Relaxed surfaces of Zr4GaC2 (P63/mmc)

Miller indices refer to the conventional cell with roughly a = 3.3 Å, c = 24.6 Å. A slab's termination, or an adsorbate's site, needn't be the most stable one. Unless it was free, the lattice is the bulk crystal's, which may come from another functional.

A (10-16) slab (20 C, 10 Ga and 40 Zr atoms), relaxed in r2SCAN:
70
Lattice="3.3335 0 0 0 30.3786 0 0 0 30.7549" pbc="T T F"
Zr 1.667 30.206 8.007
C 0 0.521 9.231
Zr 0 28.807 10.246
Zr 0 16.718 10.327
C 1.667 15.19 10.357
Zr 1.667 21.869 10.362
Zr 0 13.611 10.555
Zr 1.667 1.116 10.743
Ga 1.667 4.141 10.715
C 1.667 8.38 10.765
Zr 0 9.912 10.89
Ga 1.667 19.007 10.876
Zr 0 6.818 10.955
C 0 22.671 11.519
C 1.667 29.395 11.734
Ga 0 2.687 12.736
Zr 1.667 15.25 12.693
Zr 0 20.636 12.717
Zr 1.667 27.285 12.698
C 0 13.673 12.795
Zr 1.667 12.074 12.868
Zr 1.667 23.352 13.035
Zr 1.667 8.389 13.116
Ga 0 17.715 13.107
C 0 6.779 13.216
Zr 0 29.991 13.183
Zr 1.667 5.211 13.334
C 0 27.841 14.144
C 1.667 21.304 14.176
Zr 0 13.662 15.073
Zr 1.667 19.188 15.135
Zr 0 10.46 15.25
C 1.667 12.062 15.163
Zr 0 25.681 15.161
Ga 1.667 1.006 15.288
Zr 0 6.75 15.505
Ga 1.667 16.204 15.467
C 1.667 5.149 15.592
Zr 0 21.907 15.594
Zr 1.667 28.401 15.62
Zr 0 3.548 15.682
C 0 19.748 16.611
C 1.667 26.285 16.579
Zr 1.667 11.999 17.421
C 0 10.432 17.539
Zr 1.667 8.822 17.638
Zr 0 17.598 17.572
Ga 0 29.874 17.648
Zr 1.667 24.237 17.72
Zr 1.667 5.136 17.887
C 0 3.537 17.96
Ga 0 14.523 18.019
Zr 0 26.952 18.038
Zr 1.667 1.961 18.062
Zr 1.667 20.304 18.057
C 1.667 18.194 19.021
C 0 24.918 19.236
Zr 0 10.392 19.799
Zr 0 7.299 19.865
Ga 1.667 28.582 19.879
C 1.667 8.83 19.99
Ga 1.667 13.069 20.04
Zr 1.667 16.095 20.012
Zr 0 3.6 20.2
Zr 0 0.493 20.428
C 1.667 2.021 20.398
Zr 1.667 25.72 20.393
Zr 0 18.782 20.509
C 0 16.689 21.524
Zr 1.667 17.383 22.748

A (10-16) slab (20 C, 10 Ga and 40 Zr atoms), relaxed in r2SCAN:
70
Lattice="3.3335 0 0 0 30.3786 0 0 0 26.0117" pbc="T T F"
C 0 25.894 7.549
Zr 1.667 0.314 7.889
Zr 1.667 18.337 8.026
C 0 16.816 8.059
Ga 0 5.871 8.206
Zr 1.667 15.231 8.235
Zr 0 23.933 8.218
Zr 0 2.96 8.285
C 0 10.085 8.308
Zr 1.667 11.617 8.439
Zr 1.667 8.531 8.506
Ga 0 20.675 8.635
Zr 1.667 26.612 8.582
C 0 0.955 9.27
C 1.667 24.449 9.623
Zr 0 29.245 10.187
Ga 1.667 4.463 10.287
Zr 0 16.838 10.393
Zr 0 13.662 10.54
C 1.667 15.261 10.483
Zr 1.667 22.288 10.496
Zr 1.667 1.505 10.737
Zr 0 10.107 10.663
Ga 1.667 19.313 10.744
C 1.667 8.497 10.766
Zr 0 6.934 10.878
Zr 0 24.927 11.19
C 1.667 29.767 11.68
C 0 22.782 12
Zr 1.667 27.607 12.516
Ga 0 2.831 12.821
Zr 1.667 15.209 12.762
Zr 0 20.627 12.844
C 0 13.618 12.854
Zr 1.667 12.031 12.953
Zr 1.667 8.472 13.058
Zr 1.667 5.293 13.25
C 0 6.884 13.158
Ga 0 17.671 13.191
Zr 0 30.254 13.168
Zr 1.667 23.273 13.495
C 0 28.099 14.012
C 1.667 21.114 14.331
Zr 0 25.954 14.822
Zr 0 13.569 15.133
C 1.667 12.005 15.246
Ga 1.667 1.19 15.267
Zr 0 10.395 15.348
Zr 1.667 18.998 15.274
C 1.667 5.241 15.529
Zr 0 6.84 15.472
Zr 1.667 28.593 15.515
Zr 0 3.664 15.618
Ga 1.667 16.039 15.725
Zr 0 21.636 15.825
C 1.667 26.432 16.389
C 0 19.547 16.741
Zr 1.667 24.269 17.43
Ga 0 30.206 17.377
Zr 1.667 11.971 17.506
Zr 1.667 8.885 17.573
C 0 10.417 17.703
Zr 0 17.542 17.727
Zr 1.667 5.272 17.776
Ga 0 14.631 17.806
Zr 0 26.948 17.793
Zr 1.667 2.166 17.985
C 0 3.686 17.953
Zr 1.667 20.189 18.123
C 0 24.987 18.463

A (10-14) slab (16 C, 8 Ga and 32 Zr atoms), relaxed in r2SCAN:
56
Lattice="3.3335 0 0 0 27.4987 0 0 0 25.1477" pbc="T T F"
Zr 0 17.058 7.519
C 1.667 15.56 7.732
C 0 23.469 7.978
Zr 0 14.06 8.229
Zr 1.667 0.476 8.299
Zr 0 3.077 8.372
Ga 1.667 19.171 8.532
Zr 0 21.599 8.882
Zr 1.667 24.367 8.872
Zr 0 10.544 9.121
C 1.667 9.019 9.313
C 0 1.251 9.6
Zr 0 7.53 9.823
Ga 1.667 4.898 9.997
Zr 1.667 16.069 10.035
C 1.667 22.419 10.266
C 0 14.501 10.437
Ga 0 18.41 10.456
Zr 1.667 12.973 10.829
Zr 0 26.808 10.844
Zr 1.667 2.029 10.96
Zr 1.667 9.55 11.613
Zr 1.667 20.516 11.554
Zr 0 23.26 11.629
C 0 7.995 12.047
C 1.667 0.092 12.248
Ga 0 3.98 12.414
Zr 1.667 6.485 12.48
Zr 0 14.952 12.668
Ga 1.667 17.457 12.733
C 0 21.346 12.899
C 1.667 13.442 13.101
Zr 0 11.887 13.535
Zr 1.667 25.676 13.519
Zr 0 0.922 13.594
Zr 0 19.408 14.188
Zr 0 8.464 14.319
Zr 1.667 22.128 14.303
Ga 1.667 3.027 14.691
C 1.667 6.936 14.71
C 0 26.517 14.881
Zr 0 5.368 15.113
Ga 0 16.54 15.15
Zr 1.667 13.907 15.325
C 1.667 20.186 15.548
C 0 12.418 15.834
Zr 1.667 10.894 16.027
Zr 0 24.569 16.276
Zr 1.667 27.337 16.266
Ga 0 2.266 16.616
Zr 1.667 18.36 16.776
Zr 0 20.961 16.849
Zr 1.667 7.377 16.919
C 1.667 25.467 17.17
C 0 5.877 17.416
Zr 1.667 4.379 17.629

A (10-10) slab (16 C, 8 Ga and 32 Zr atoms), relaxed in r2SCAN:
56
Lattice="3.3335 0 0 0 24.9566 0 0 0 28.472" pbc="T T F"
Zr 1.667 16.462 8.732
Zr 1.667 20.973 8.732
Ga 0 18.717 8.768
Zr 0 1.592 9.465
Zr 0 10.886 9.465
C 0 15.148 9.494
C 0 22.287 9.494
C 1.667 2.844 10.21
C 1.667 9.634 10.21
Zr 1.667 13.912 10.444
Zr 1.667 23.523 10.444
Ga 1.667 18.717 10.848
Zr 0 3.987 11.311
Zr 0 8.492 11.311
Zr 0 16.446 11.49
Zr 0 20.989 11.49
Zr 1.667 1.417 12.14
Zr 1.667 11.061 12.14
Ga 1.667 6.239 12.373
C 1.667 15.133 12.416
C 1.667 22.302 12.416
C 0 2.676 13.161
C 0 9.802 13.161
Zr 0 13.901 13.387
Zr 0 23.534 13.387
Ga 0 18.717 13.514
Zr 1.667 3.905 14.127
Zr 1.667 8.573 14.127
Zr 1.667 16.384 14.345
Zr 1.667 21.051 14.345
Ga 0 6.239 14.958
Zr 0 1.423 15.085
Zr 0 11.056 15.085
C 0 15.155 15.311
C 0 22.28 15.311
C 1.667 2.655 16.056
C 1.667 9.823 16.056
Ga 1.667 18.717 16.099
Zr 1.667 13.895 16.332
Zr 1.667 23.54 16.332
Zr 0 3.968 16.982
Zr 0 8.511 16.982
Zr 0 16.465 17.161
Zr 0 20.97 17.161
Ga 1.667 6.239 17.624
Zr 1.667 1.433 18.028
Zr 1.667 11.045 18.028
C 1.667 15.323 18.262
C 1.667 22.112 18.262
C 0 2.67 18.978
C 0 9.808 18.978
Zr 0 14.071 19.007
Zr 0 23.364 19.007
Zr 1.667 3.984 19.74
Ga 0 6.239 19.704
Zr 1.667 8.495 19.74

A (1 0 -1 17) slab (32 C, 16 Ga and 64 Zr atoms), relaxed in r2SCAN with the first 45 atoms held:
112
Lattice="3.3335 0 0 1.6667 55.0578 0 0 0 25.5314" pbc="T T F"
C 1.667 0.879 10.815
Zr 3.333 19.239 10.829
Zr 1.667 31.117 10.834
Zr 3.333 40.909 10.985
Zr 1.667 46.339 11.048
Zr 3.333 51.929 11.426
Zr 3.333 2.301 11.489
Zr 1.667 12.094 11.639
Zr 3.333 23.972 11.644
C 1.667 42.332 11.659
Ga 3.333 6.769 11.782
C 1.667 14.374 11.877
C 3.333 26.264 11.905
Ga 1.667 33.869 12
Zr 1.667 16.666 12.138
Zr 3.333 28.544 12.143
C 1.667 53.364 12.123
Zr 1.667 38.336 12.293
Zr 3.333 43.766 12.356
Zr 1.667 49.356 12.734
Zr 3.333 54.786 12.797
Zr 3.333 9.521 12.947
Zr 1.667 21.398 12.952
C 3.333 39.758 12.967
Ga 1.667 4.196 13.09
C 3.333 11.801 13.185
C 1.667 23.69 13.214
Ga 3.333 31.296 13.308
Zr 3.333 14.093 13.447
C 3.333 50.79 13.432
Zr 1.667 25.97 13.451
Zr 3.333 35.763 13.602
Zr 1.667 41.193 13.665
Zr 3.333 46.783 14.043
Zr 1.667 52.213 14.106
Zr 1.667 6.947 14.256
Zr 3.333 18.825 14.261
C 1.667 37.185 14.276
Ga 3.333 1.622 14.399
C 1.667 9.227 14.494
C 3.333 21.117 14.522
Ga 1.667 28.722 14.617
C 1.667 48.217 14.74
Zr 1.667 11.519 14.755
Zr 3.333 23.397 14.76
Zr 3.333 4.626 7.591
Zr 3.333 19.985 7.81
Zr 1.667 31.826 7.795
C 1.667 6.067 8.235
C 3.333 22.142 8.19
Zr 3.333 24.248 8.233
C 1.667 33.97 8.184
Zr 1.667 36.066 8.178
Ga 3.333 41.584 8.178
Zr 3.333 46.048 8.415
Zr 1.667 51.961 8.447
Ga 1.667 12.834 8.695
Zr 1.667 2.032 8.812
Zr 3.333 7.417 8.941
Zr 1.667 17.314 9.009
Zr 3.333 29.132 9.007
C 1.667 47.431 9.015
C 1.667 19.58 9.24
C 3.333 50.96 9.172
Ga 3.333 10.863 9.316
C 3.333 31.434 9.255
Ga 1.667 38.827 9.402
C 3.333 3.452 9.495
Zr 1.667 21.908 9.601
Zr 3.333 33.733 9.611
Zr 1.667 43.459 9.645
Zr 3.333 48.898 9.784
Zr 1.667 4.858 10.242
Zr 1.667 54.531 10.169
Zr 3.333 14.656 10.317
Zr 1.667 26.49 10.325
C 3.333 44.919 10.336
C 3.333 16.95 10.501
C 1.667 28.819 10.533
Ga 1.667 9.096 10.582
Ga 3.333 36.457 10.666
Zr 1.667 33.181 14.859
Zr 3.333 38.65 14.949
Zr 1.667 44.212 15.281
Zr 3.333 49.652 15.407
Zr 3.333 4.343 15.48
Zr 1.667 16.157 15.484
Ga 3.333 26.737 15.609
C 3.333 34.604 15.583
Ga 3.333 54.456 15.638
C 3.333 6.635 15.828
C 1.667 18.488 15.847
Zr 3.333 8.932 16.065
Zr 1.667 20.765 16.057
C 3.333 45.67 16.054
Zr 3.333 30.6 16.245
Zr 1.667 36.012 16.273
Zr 3.333 41.745 16.5
Ga 1.667 24.999 16.69
Zr 1.667 47.056 16.71
Zr 3.333 13.814 16.846
Zr 1.667 2.016 16.897
C 1.667 4.118 16.909
C 3.333 15.922 16.894
C 1.667 32.034 16.888
Ga 1.667 50.964 17.15
Zr 1.667 6.258 17.291
Zr 3.333 18.086 17.274
C 1.667 43.065 17.333
Zr 1.667 27.963 17.431
Zr 3.333 33.446 17.507
Zr 3.333 44.456 17.929

A (11-22) slab (28 C, 14 Ga and 56 Zr atoms), relaxed in r2SCAN with the first 34 atoms held:
98
Lattice="5.7737 0 0 0 25.1783 0 0 0 26.1843" pbc="T T F"
Zr 0 3.477 11.137
Zr 2.887 16.066 11.137
Ga 1.925 5.743 11.44
Ga 0.962 18.332 11.44
Zr 0 8.009 11.743
Zr 2.887 20.598 11.743
C 3.849 9.244 11.908
C 4.811 21.833 11.908
Zr 1.925 10.504 12.076
Zr 0.962 23.093 12.076
Zr 4.811 0.761 12.456
Zr 3.849 13.35 12.456
C 0.962 2.021 12.625
C 1.925 14.611 12.625
Zr 2.887 3.256 12.789
Zr 0 15.845 12.789
Ga 4.811 5.522 13.092
Ga 3.849 18.111 13.092
Zr 2.887 7.788 13.395
Zr 0 20.378 13.395
C 0.962 9.023 13.56
C 1.925 21.612 13.56
Zr 4.811 10.284 13.728
Zr 3.849 22.873 13.728
Zr 1.925 0.54 14.108
Zr 0.962 13.129 14.108
C 3.849 1.801 14.277
C 4.811 14.39 14.277
Zr 0 3.035 14.442
Zr 2.887 15.625 14.442
Ga 1.925 5.302 14.744
Ga 0.962 17.891 14.744
Zr 0 7.568 15.047
Zr 2.887 20.157 15.047
Zr 2.041 1.503 7.592
Zr 0.846 14.092 7.592
C 3.822 2.643 7.819
C 4.838 15.232 7.819
Zr 5.63 3.84 7.881
Zr 3.031 16.429 7.881
Zr 5.656 8.517 8.499
Zr 3.005 21.106 8.499
Zr 2.072 10.859 8.737
Zr 0.815 23.448 8.737
C 3.843 9.666 8.754
C 4.817 22.255 8.754
Ga 1.305 6.082 8.887
Ga 1.582 18.671 8.887
Zr 4.777 1.175 9.185
Zr 3.884 13.764 9.185
C 0.938 2.459 9.252
C 1.949 15.048 9.252
Zr 2.868 3.737 9.511
Zr 0.019 16.326 9.511
Ga 4.672 5.971 9.777
Ga 3.989 18.56 9.777
Zr 2.868 8.199 10.103
Zr 0.019 20.788 10.103
C 0.951 9.51 10.19
C 1.936 22.099 10.19
Zr 4.804 10.745 10.443
Zr 3.856 23.335 10.443
Zr 1.901 0.983 10.768
Zr 0.986 13.573 10.768
C 3.835 2.245 10.983
C 4.826 14.834 10.983
C 3.835 8.799 15.201
C 4.826 21.389 15.201
Zr 1.901 10.061 15.416
Zr 0.986 22.65 15.416
Zr 4.804 0.299 15.742
Zr 3.856 12.888 15.742
C 0.951 1.535 15.994
C 1.936 14.124 15.994
Zr 2.868 2.845 16.082
Zr 0.019 15.434 16.082
Ga 4.672 5.074 16.407
Ga 3.989 17.663 16.407
Zr 2.868 7.308 16.673
Zr 0.019 19.897 16.673
C 0.938 8.585 16.933
C 1.949 21.174 16.933
Zr 4.777 9.87 16.999
Zr 3.884 22.459 16.999
Ga 1.305 4.962 17.297
Ga 1.582 17.551 17.297
Zr 2.072 0.186 17.447
C 3.843 1.378 17.43
Zr 0.815 12.775 17.447
C 4.817 13.967 17.43
Zr 5.656 2.528 17.685
Zr 3.005 15.117 17.685
Zr 5.63 7.205 18.303
Zr 3.031 19.794 18.303
C 3.822 8.402 18.365
C 4.838 20.991 18.365
Zr 2.041 9.542 18.592
Zr 0.846 22.131 18.592

A (11-24) slab (28 C, 14 Ga and 56 Zr atoms), relaxed in r2SCAN with the first 38 atoms held:
98
Lattice="5.7737 0 0 0 25.8318 0 0 0 25.9014" pbc="T T F"
Zr 2.887 7.806 10.94
Zr 2.887 20.722 10.94
C 3.849 1.755 11.049
C 1.925 14.671 11.049
C 0.962 9.01 11.262
C 4.811 21.926 11.262
Zr 0 2.959 11.37
Zr 0 15.874 11.37
Zr 4.811 10.239 11.59
Zr 0.962 23.154 11.59
Ga 1.925 5.167 11.96
Ga 3.849 18.083 11.96
Zr 4.811 0.096 12.331
Zr 0.962 13.012 12.331
Zr 0 7.376 12.55
Zr 0 20.292 12.55
C 0.962 1.325 12.659
C 4.811 14.241 12.659
C 3.849 8.58 12.872
C 1.925 21.496 12.872
Zr 2.887 2.528 12.98
Zr 2.887 15.444 12.98
Zr 1.925 9.808 13.2
Zr 3.849 22.724 13.2
Ga 4.811 4.737 13.571
Ga 0.962 17.653 13.571
Zr 3.849 12.582 13.941
Zr 1.925 25.498 13.941
Zr 2.887 6.946 14.161
Zr 2.887 19.862 14.161
C 3.849 0.895 14.269
C 1.925 13.811 14.269
C 0.962 8.149 14.482
C 4.811 21.065 14.482
Zr 0 2.098 14.591
Zr 0 15.014 14.591
Zr 4.811 9.378 14.81
Zr 0.962 22.294 14.81
Zr 2.078 1.456 7.613
Zr 3.696 14.372 7.613
Zr 2.674 8.654 7.848
Zr 3.1 21.57 7.848
C 3.863 2.566 7.96
C 1.911 15.482 7.96
Zr 5.676 3.785 8.187
C 0.951 9.818 8.154
Zr 0.098 16.701 8.187
C 4.822 22.734 8.154
Zr 4.927 10.991 8.345
Zr 0.847 23.906 8.345
Ga 1.669 5.972 9.002
Ga 4.105 18.888 9.002
Zr 4.806 0.953 9.129
Zr 0.968 13.869 9.129
C 0.959 2.247 9.378
Zr 5.756 8.213 9.403
C 4.814 15.163 9.378
Zr 0.018 21.129 9.403
C 3.818 9.434 9.582
C 1.956 22.35 9.582
Zr 2.898 3.449 9.78
Zr 2.876 16.364 9.78
Zr 1.92 10.692 10.002
Zr 3.854 23.608 10.002
Ga 4.868 5.602 10.293
Ga 0.906 18.518 10.293
Zr 1.905 0.541 10.66
Zr 3.869 13.457 10.66
Ga 1.935 4.384 14.947
Ga 3.839 17.3 14.947
Zr 1.011 12.147 15.543
Zr 4.763 25.063 15.543
Zr 0.019 6.468 15.787
Zr 5.755 19.384 15.787
C 0.925 0.395 15.925
C 4.849 13.311 15.925
Zr 2.802 1.719 16.171
C 3.841 7.692 16.158
Zr 2.972 14.635 16.171
C 1.933 20.608 16.158
Ga 4.336 4.026 16.262
Ga 1.437 16.942 16.262
Zr 1.931 8.987 16.387
Zr 3.842 21.903 16.387
Ga 0.901 3.815 17.25
Zr 3.707 11.824 17.219
Ga 4.873 16.731 17.25
Zr 2.067 24.74 17.219
C 3.81 0.141 17.366
Zr 2.694 6.119 17.363
C 1.964 13.057 17.366
Zr 3.08 19.035 17.363
C 0.959 7.439 17.591
C 4.815 20.355 17.591
Zr 5.641 1.177 17.72
Zr 0.132 14.093 17.72
Zr 4.927 8.527 17.89
Zr 0.847 21.443 17.89

A (11-23) slab (28 C, 14 Ga and 56 Zr atoms), relaxed in r2SCAN with the first 37 atoms held:
98
Lattice="5.7737 0 0 2.8869 25.4526 0 0 0 26.6929" pbc="T T F"
Zr 5.774 3.221 11.263
Zr 5.774 20.595 11.344
Zr 6.736 13.315 11.586
C 7.698 21.816 11.589
Ga 1.925 5.463 11.712
C 4.811 14.562 11.835
Zr 3.849 23.063 11.839
Zr 2.887 15.784 12.08
Zr 5.774 7.704 12.161
Zr 4.811 0.425 12.403
C 3.849 8.926 12.406
Ga 6.736 18.025 12.529
C 0.962 1.672 12.653
Zr 1.925 10.173 12.656
Zr 2.887 2.894 12.897
Zr 2.887 20.267 12.978
Zr 3.849 12.988 13.22
C 4.811 21.488 13.223
Ga 4.811 5.135 13.346
C 1.925 14.235 13.47
Zr 6.736 22.735 13.473
Zr 5.774 15.456 13.714
Zr 2.887 7.377 13.796
Zr 1.925 0.098 14.037
C 6.736 8.598 14.04
Ga 3.849 17.698 14.164
C 3.849 1.345 14.287
Zr 4.811 9.845 14.29
Zr 5.774 2.566 14.532
Zr 5.774 19.94 14.613
Zr 6.736 12.66 14.854
C 7.698 21.161 14.857
Ga 1.925 4.808 14.981
C 4.811 13.907 15.104
Zr 3.849 22.408 15.107
Zr 2.887 15.129 15.349
Zr 5.774 7.05 15.43
Zr 2.041 1.477 7.599
C 3.827 2.596 7.899
Zr 5.631 3.791 8.039
Zr 5.918 21.307 8.167
Zr 6.619 13.971 8.458
C 7.741 22.389 8.455
Zr 3.722 23.609 8.509
C 4.817 15.079 8.687
Zr 3.076 16.407 8.83
Ga 4.868 18.712 8.799
Zr 5.662 8.422 8.956
Zr 4.785 1.045 9.166
Ga 1.307 5.962 9.187
C 0.941 2.324 9.319
C 3.846 9.538 9.284
Zr 2.083 10.742 9.353
Zr 2.87 3.581 9.657
Zr 2.972 20.878 9.743
Ga 7.208 18.569 9.792
C 4.852 22.207 9.901
Zr 3.847 13.61 9.987
Ga 4.673 5.798 10.064
C 1.935 14.916 10.134
Zr 6.782 23.397 10.216
Zr 5.756 16.16 10.427
Zr 2.87 7.996 10.537
Zr 1.904 0.752 10.734
C 6.727 9.302 10.711
C 3.836 1.999 11.03
Zr 4.802 10.518 11.038
Ga 3.838 18.292 11.134
C 3.835 8.27 15.663
Zr 7.686 25.2 15.652
Ga 6.689 17.376 15.862
C 0.95 0.965 15.981
Zr 1.903 9.524 15.964
Zr 2.868 2.27 16.156
Zr 2.875 19.567 16.229
Zr 3.848 12.318 16.474
C 4.806 20.8 16.541
Ga 4.67 4.47 16.631
Zr 6.735 22.101 16.714
C 1.953 13.597 16.808
Zr 5.791 14.825 16.908
Zr 2.87 6.688 17.036
Ga 4.116 17.099 17.144
Zr 4.957 24.97 17.334
C 3.84 0.718 17.407
C 0.939 7.948 17.375
Ga 1.306 4.305 17.507
Zr 4.782 9.225 17.526
Zr 5.656 1.844 17.734
Zr 5.869 19.345 17.844
C 7.687 20.57 17.983
Zr 6.614 12.136 18.162
C 4.814 13.31 18.262
Zr 3.696 21.703 18.257
Zr 3.093 14.499 18.484
Zr 5.634 6.479 18.653
C 3.829 7.673 18.795
Zr 2.043 8.79 19.095

A (11-24) slab (28 C, 14 Ga and 56 Zr atoms), relaxed in r2SCAN with the first 40 atoms held:
98
Lattice="5.7737 0 0 0 25.8318 0 0 0 26.2719" pbc="T T F"
Zr 4.811 0.096 11.091
Zr 0.962 13.012 11.091
Zr 0 7.376 11.311
Zr 0 20.292 11.311
C 0.962 1.325 11.419
C 4.811 14.241 11.419
C 3.849 8.58 11.632
C 1.925 21.496 11.632
Zr 2.887 2.528 11.741
Zr 2.887 15.444 11.741
Zr 1.925 9.808 11.96
Zr 3.849 22.724 11.96
Ga 4.811 4.737 12.331
Ga 0.962 17.653 12.331
Zr 3.849 12.582 12.701
Zr 1.925 25.498 12.701
Zr 2.887 6.946 12.921
Zr 2.887 19.862 12.921
C 3.849 0.895 13.03
C 1.925 13.811 13.03
C 0.962 8.149 13.242
C 4.811 21.065 13.242
Zr 0 2.098 13.351
Zr 0 15.014 13.351
Zr 4.811 9.378 13.571
Zr 0.962 22.294 13.571
Ga 1.925 4.307 13.941
Ga 3.849 17.223 13.941
Zr 0.962 12.152 14.312
Zr 4.811 25.068 14.312
Zr 0 6.516 14.531
Zr 0 19.432 14.531
C 0.962 0.465 14.64
C 4.811 13.381 14.64
C 3.849 7.719 14.853
C 1.925 20.635 14.853
Zr 2.887 1.668 14.961
Zr 2.887 14.584 14.961
Zr 1.925 8.948 15.181
Zr 3.849 21.864 15.181
Zr 4.925 0.953 8.012
Zr 0.805 13.911 7.994
Zr 5.632 8.299 8.185
Zr 0.2 21.118 8.221
C 0.961 2.035 8.309
C 4.796 15.026 8.338
Zr 2.697 3.356 8.539
C 3.804 9.35 8.54
C 1.925 22.278 8.517
Ga 0.906 5.663 8.647
Zr 2.978 16.239 8.557
Zr 2.053 10.574 8.684
Zr 3.715 23.456 8.699
Ga 1.227 18.44 9.394
Zr 1.929 0.488 9.516
Zr 3.841 13.416 9.508
Ga 4.34 5.454 9.631
C 3.839 1.781 9.746
Zr 2.801 7.761 9.73
C 1.915 14.704 9.762
Zr 2.904 20.689 9.776
C 0.921 9.082 9.975
C 4.838 21.916 9.952
Zr 0.019 3.009 10.114
Zr 5.76 15.917 10.15
Zr 4.761 10.25 10.362
Zr 0.963 23.167 10.365
Ga 3.802 18.08 10.656
Ga 1.938 5.092 10.95
Ga 0.949 16.868 15.322
Ga 4.858 3.88 15.616
Zr 3.9 11.711 15.91
Zr 1.923 24.625 15.907
Zr 2.901 6.044 16.122
Zr 2.868 18.952 16.158
C 3.822 0.045 16.32
C 1.965 12.878 16.296
Zr 5.756 1.272 16.495
C 0.972 7.256 16.51
Zr 0.086 14.199 16.541
C 4.822 20.179 16.526
Ga 4.32 16.506 16.641
Zr 4.819 8.544 16.764
Zr 0.958 21.472 16.756
Ga 1.659 3.521 16.878
Zr 0.834 11.386 17.588
Ga 1.981 16.297 17.625
Zr 4.946 24.336 17.573
Zr 5.682 5.721 17.715
C 4.856 12.611 17.732
Zr 0.19 18.604 17.733
C 0.962 25.514 17.755
C 3.865 6.935 17.934
C 1.926 19.925 17.963
Zr 2.687 0.842 18.05
Zr 3.028 13.661 18.087
Zr 2.082 8.049 18.278
Zr 3.735 21.008 18.26
